Relaxed surfaces of Zr11Ge5O32 (P-4)

Miller indices refer to the conventional cell with roughly a = 7.0 Å, c = 10.5 Å. A slab's termination, or an adsorbate's site, needn't be the most stable one. Unless it was free, the lattice is the bulk crystal's, which may come from another functional.

A (001) slab (5 Ge, 32 O and 11 Zr atoms), relaxed in r2SCAN with the first 16 atoms held:
48
Lattice="7.049 0 0 0 7.049 0 0 0 24.8015" pbc="T T F"
Ge 1.732 1.749 11.067
Zr 5.242 1.767 11.074
Zr 1.807 5.282 11.074
Ge 5.317 5.3 11.067
O 1.658 0.25 12.015
O 1.819 3.264 11.977
O 5.23 3.785 11.977
O 5.391 6.799 12.015
O 3.91 1.747 12.783
O 6.664 1.789 12.753
O 0.385 5.26 12.753
O 3.139 5.302 12.783
Zr 0 0 13.712
Zr 3.524 0 13.732
Zr 0 3.524 13.692
Zr 3.524 3.524 13.712
O 0.101 1.789 7.469
O 6.948 5.26 7.469
O 3.372 1.893 7.632
O 3.677 5.156 7.632
Zr 0 0 8.367
Ge 3.524 3.524 8.358
Zr 0 3.524 8.47
Zr 3.524 0 8.553
O 5.342 0.353 9.324
O 5.091 3.269 9.257
O 1.958 3.78 9.257
O 1.707 6.696 9.324
O 0.209 1.881 10.156
O 6.84 5.168 10.156
O 3.291 1.505 10.269
O 3.758 5.544 10.269
O 1.765 0.409 14.612
O 1.759 3.114 14.597
O 5.29 3.934 14.597
O 5.284 6.64 14.612
O 6.8 1.75 15.544
O 0.249 5.299 15.544
O 3.77 1.764 15.553
O 3.279 5.285 15.553
Zr 1.758 1.766 16.291
Zr 5.291 5.283 16.291
Ge 5.288 1.756 16.522
Ge 1.761 5.293 16.522
O 5.286 0.116 17.23
O 5.294 3.4 17.223
O 1.755 3.649 17.223
O 1.763 6.933 17.23

A (001) slab (5 Ge, 32 O and 11 Zr atoms), relaxed in r2SCAN with the first 16 atoms held:
48
Lattice="7.049 0 0 0 7.049 0 0 0 24.7841" pbc="T T F"
Zr 0 3.524 11.003
Zr 0 0 11.064
Zr 3.524 0 11.125
Ge 3.524 3.524 11.064
O 5.08 3.209 11.924
O 1.969 3.84 11.924
O 5.331 0.392 12.015
O 1.718 6.657 12.015
O 0.222 1.895 12.735
O 6.827 5.154 12.735
O 3.266 1.53 12.832
O 3.783 5.519 12.832
Ge 1.732 1.749 13.679
Zr 5.242 1.767 13.686
Zr 1.807 5.282 13.686
Ge 5.317 5.3 13.679
O 6.962 1.612 7.567
O 3.674 1.772 7.593
O 3.375 5.277 7.593
O 0.087 5.437 7.567
Ge 5.321 1.715 8.276
Ge 1.728 5.334 8.276
Zr 1.78 1.8 8.507
Zr 5.269 5.249 8.507
O 5.493 3.273 9.14
O 1.556 3.776 9.14
O 5.19 0.216 9.301
O 1.859 6.833 9.301
O 0.426 1.741 10.173
O 6.623 5.308 10.173
O 3.186 1.959 10.254
O 3.863 5.09 10.254
O 1.64 0.233 14.59
O 1.83 3.278 14.561
O 5.219 3.771 14.561
O 5.409 6.816 14.59
O 3.877 1.735 15.439
O 6.693 1.798 15.423
O 0.356 5.251 15.423
O 3.172 5.314 15.439
Zr 0 0 16.286
Zr 3.524 3.524 16.303
Zr 3.524 0 16.37
Zr 0 3.524 16.353
O 1.752 0.134 17.283
O 1.776 3.377 17.277
O 5.273 3.672 17.277
O 5.297 6.915 17.283

A (101) slab (10 Ge, 64 O and 22 Zr atoms), relaxed in r2SCAN with the first 41 atoms held:
96
Lattice="7.049 0 0 0 12.6649 0 0 0 26.1402" pbc="T T F"
O 1.969 6.241 10.844
O 5.08 5.89 11.368
O 5.26 12.101 11.371
Zr 0 0.448 11.585
Zr 3.524 0.431 11.574
Ge 1.732 3.618 11.604
Zr 5.242 3.623 11.585
Zr 0 6.831 11.619
Ge 3.524 6.78 11.585
Zr 5.282 9.915 11.618
Ge 1.749 9.951 11.552
O 0.222 4.484 12.008
O 0.25 10.779 12.018
O 3.264 10.659 12.131
O 1.658 1.997 12.322
O 3.266 4.201 12.258
O 1.53 8.393 12.354
O 5.391 1.719 12.737
O 5.519 8.105 12.784
O 3.209 6.629 13.356
O 0.385 0.249 13.605
O 3.139 0.247 13.553
O 0.392 6.565 13.615
O 5.331 4.246 13.658
O 5.302 10.593 13.676
O 1.718 3.81 14.309
O 1.747 10.165 14.316
Zr 1.807 1.656 14.521
Ge 5.317 1.672 14.51
Zr 0 4.818 14.513
Zr 3.524 4.768 14.479
Zr 1.767 8.003 14.471
Ge 5.3 7.956 14.53
Zr 0 11.168 14.524
Zr 3.524 11.151 14.513
O 3.783 2.498 14.8
O 3.785 8.761 14.964
O 6.799 8.702 15.119
O 6.827 2.375 15.157
O 5.23 0.072 15.262
O 5.154 6.331 15.259
O 2.806 4.078 7.627
O 2.798 10.357 7.626
O 5.362 2.074 7.723
O 5.4 8.377 7.767
O 6.984 4.549 7.857
O 6.925 10.813 7.912
O 1.741 1.361 8.123
O 1.78 7.647 8.147
Zr 3.558 2.45 8.536
Zr 7.039 2.464 8.639
O 4.018 6.302 8.596
Zr 3.585 8.744 8.586
Zr 0.054 8.762 8.633
Zr 1.832 11.842 8.598
Zr 1.902 5.519 8.663
Ge 5.589 5.462 8.708
Ge 5.512 11.74 8.741
O 3.952 12.614 8.674
O 6.793 0.15 9.303
O 6.899 6.424 9.424
O 5.063 3.989 9.519
O 4.916 10.281 9.557
O 1.775 3.671 9.837
O 1.767 9.943 9.79
O 3.884 2.114 10.578
O 6.678 2.275 10.625
O 6.639 8.611 10.583
O 1.853 12.511 10.635
O 3.813 8.319 10.734
O 1.926 6.066 15.649
O 1.691 12.424 15.727
O 6.631 4.653 16.421
O 3.859 10.895 16.435
O 6.555 10.898 16.496
O 3.917 4.451 16.554
O 1.887 8.592 16.57
O 1.941 2.29 16.652
Ge 3.578 2.772 16.92
Zr 0.143 9.154 17.31
O 5.04 2.019 17.433
Ge 1.84 6.011 17.474
Zr 5.36 5.987 17.509
O 5.328 8.217 17.455
Ge 1.602 12.293 17.547
Zr 5.106 12.251 17.539
Zr 3.637 9.308 17.581
Zr 7.024 3.177 17.681
O 0.323 6.904 17.843
O 3.184 0.26 18.02
O 0.102 0.515 17.992
O 3.353 6.746 18.034
O 1.585 4.39 18.138
O 1.577 10.57 18.155
O 5.839 4.436 18.7
O 4.841 10.611 18.661

A (110) slab (15 Ge, 96 O and 33 Zr atoms), relaxed in r2SCAN with the first 64 atoms held:
144
Lattice="9.9688 0 0 0 10.522 0 0 0 29.8575" pbc="T T F"
O 3.757 1.768 12.119
O 8.786 1.671 12.215
O 0.993 6.22 12.174
O 5.969 6.19 12.182
O 9.031 9.571 12.22
O 6.006 3.526 12.322
O 0.996 3.564 12.362
O 4.107 9.662 12.389
O 6.578 8.754 12.484
O 1.497 8.851 12.529
O 3.455 4.332 12.727
O 8.431 4.301 12.719
O 3.595 6.996 12.69
O 8.619 6.958 12.716
O 6.308 0.86 12.835
O 1.492 0.951 12.774
Zr 0 0 13.712
Ge 4.984 0 13.712
Zr 2.527 2.623 13.683
Zr 7.442 2.623 13.74
Zr 0 5.261 13.712
Zr 4.984 5.261 13.712
Ge 2.461 7.906 13.7
Ge 7.508 7.906 13.723
O 3.661 0.86 14.589
O 8.477 0.951 14.65
O 1.538 4.301 14.704
O 6.514 4.332 14.696
O 1.349 6.958 14.708
O 6.374 6.996 14.733
O 3.391 8.754 14.939
O 8.472 8.851 14.895
O 5.861 9.662 15.035
O 3.963 3.526 15.102
O 8.973 3.564 15.061
O 1.183 1.671 15.209
O 4 6.19 15.241
O 8.976 6.22 15.249
O 0.938 9.571 15.204
O 6.212 1.768 15.305
Zr 7.477 0.061 16.204
Ge 0.012 2.616 16.173
Ge 4.973 2.616 16.235
Zr 2.492 5.241 16.204
Zr 7.477 5.281 16.204
Zr 0.029 7.899 16.239
Zr 4.956 7.899 16.169
Zr 2.492 10.461 16.204
O 8.741 1.768 17.103
O 3.801 1.671 17.199
O 0.984 6.19 17.167
O 5.977 6.22 17.159
O 4.046 9.571 17.204
O 1.022 3.526 17.306
O 5.98 3.564 17.347
O 9.092 9.662 17.373
O 1.593 8.754 17.469
O 6.481 8.851 17.513
O 3.447 4.301 17.704
O 8.439 4.332 17.712
O 3.635 6.958 17.7
O 8.579 6.996 17.675
O 1.323 0.86 17.819
O 6.476 0.951 17.758
O 6.332 1.649 7.636
O 8.839 3.962 7.639
O 3.679 3.975 7.667
O 1.224 1.484 7.799
O 6.447 9.18 7.811
O 1.392 9.305 7.849
O 8.462 6.89 7.873
O 3.432 6.962 7.913
Zr 5.438 0.234 8.636
Zr 7.713 2.689 8.628
Ge 0.511 0.167 8.734
Zr 2.525 2.709 8.722
Zr 4.606 5.373 8.719
Zr 9.645 5.433 8.709
Ge 7.356 7.971 8.697
Ge 2.345 8.068 8.738
O 8.813 0.835 9.138
O 3.606 0.954 9.346
O 6.495 4.334 9.407
O 1.475 4.422 9.462
O 6.114 7.005 9.57
O 1.092 7.094 9.561
O 8.304 8.743 10.006
O 3.337 8.816 10.049
O 6.262 1.661 10.25
O 8.896 3.54 10.234
O 3.964 3.619 10.183
O 5.842 9.683 10.319
O 0.87 9.852 10.289
O 1.331 1.835 10.377
O 8.854 6.141 10.373
O 3.852 6.185 10.364
Zr 2.579 0.071 11.203
Ge 5.014 2.587 11.178
Zr 7.353 5.111 11.183
Zr 2.38 5.162 11.222
Zr 4.944 7.911 11.222
Zr 9.893 7.916 11.198
Ge 0.007 2.592 11.263
Zr 7.46 10.407 11.261
Zr 7.566 2.657 18.676
Zr 4.921 5.262 18.738
Zr 9.909 5.26 18.748
Ge 2.514 7.901 18.68
Ge 7.418 7.876 18.661
Ge 0.096 10.427 18.662
Zr 5.088 10.41 18.718
Zr 2.513 2.654 18.751
O 3.61 0.941 19.532
O 8.811 0.881 19.472
O 1.584 4.444 19.6
O 6.575 4.468 19.589
O 1.344 6.984 19.66
O 6.239 6.991 19.662
O 3.596 8.869 19.676
O 8.38 8.824 19.77
O 4.105 3.511 19.991
O 9.096 3.508 19.97
O 0.932 9.667 20.092
O 6.421 1.774 20.32
O 1.474 1.845 20.542
O 8.934 6.191 20.54
O 5.963 9.677 20.5
O 3.933 6.193 20.622
Zr 7.904 0.098 21.103
Zr 9.901 8.027 21.118
Zr 2.854 0.235 21.202
Ge 5.171 2.725 21.2
Zr 7.053 5.512 21.248
Ge 0.1 2.744 21.269
Zr 2.052 5.507 21.274
Zr 4.872 8.034 21.263
O 4.12 1.58 22.033
O 8.959 1.625 22.023
O 6.041 3.947 22.109
O 0.939 4.015 22.149
O 1.201 6.971 22.242
O 3.59 9.22 22.236
O 8.869 9.305 22.217
O 6.224 6.961 22.275
